Relaxed structures from a DFT study of the aqueous cleavage of the Si-H bond of Si(SiH3)2(OH)-H (a cluster model of silicon) by water; 3 further explicit waters

They can include metastable forms and fragments. Learned potentials proposed many of the starting structures.

The products' complex (16 H, 5 O and 3 Si atoms, singlet), relaxed in B3LYP-D4 in a continuum of water:
24
pbc="F F F"
O 0.874 -1.04 -0.803
Si -0.243 0.18 -0.846
Si -2.263 -0.575 -1.791
Si 0.794 1.941 -2.013
H 3.119 0.205 0.862
O -0.032 -3.175 0.595
O -0.67 0.667 0.689
O 1.096 2.24 1.964
O -1.42 -1.492 2.265
H 0.61 -1.873 -0.326
H -3.245 0.538 -1.906
H -2.867 -1.643 -0.948
H -2.031 -1.13 -3.152
H 2.069 2.335 -1.355
H 1.094 1.536 -3.413
H -0.099 3.13 -2.054
H 0.652 -3.64 1.099
H -0.556 -2.672 1.268
H -1.223 -0.662 1.771
H -0.033 1.253 1.181
H 1.11 3.137 1.593
H 1.98 1.884 1.778
H 3.667 0.452 1.33
H -2.382 -1.594 2.211

An intermediate (16 H, 5 O and 3 Si atoms, singlet), relaxed in B3LYP-D4 in a continuum of water:
24
pbc="F F F"
O 0.661 -0.698 -1.312
Si -0.341 -1.148 0.046
Si 0.553 -1.962 2.071
Si -2.698 -1.165 -0.067
H -0.329 -2.611 -0.515
O 2.209 1.811 0.584
O -0.206 0.628 0.504
O -0.784 2.433 -1.411
O 1.586 1.537 -1.91
H 0.857 -1.449 -1.89
H -0.146 -3.221 2.471
H 0.51 -1.051 3.255
H 1.992 -2.33 1.895
H -3.424 -0.087 0.67
H -3.157 -1.066 -1.487
H -3.224 -2.466 0.446
H 1.344 1.33 0.712
H 2.896 1.207 0.904
H -0.697 0.805 1.32
H 2.023 1.751 -1.015
H -0.71 1.814 -0.632
H 0.714 2.062 -1.874
H -0.866 3.322 -1.032
H 1.235 0.555 -1.732
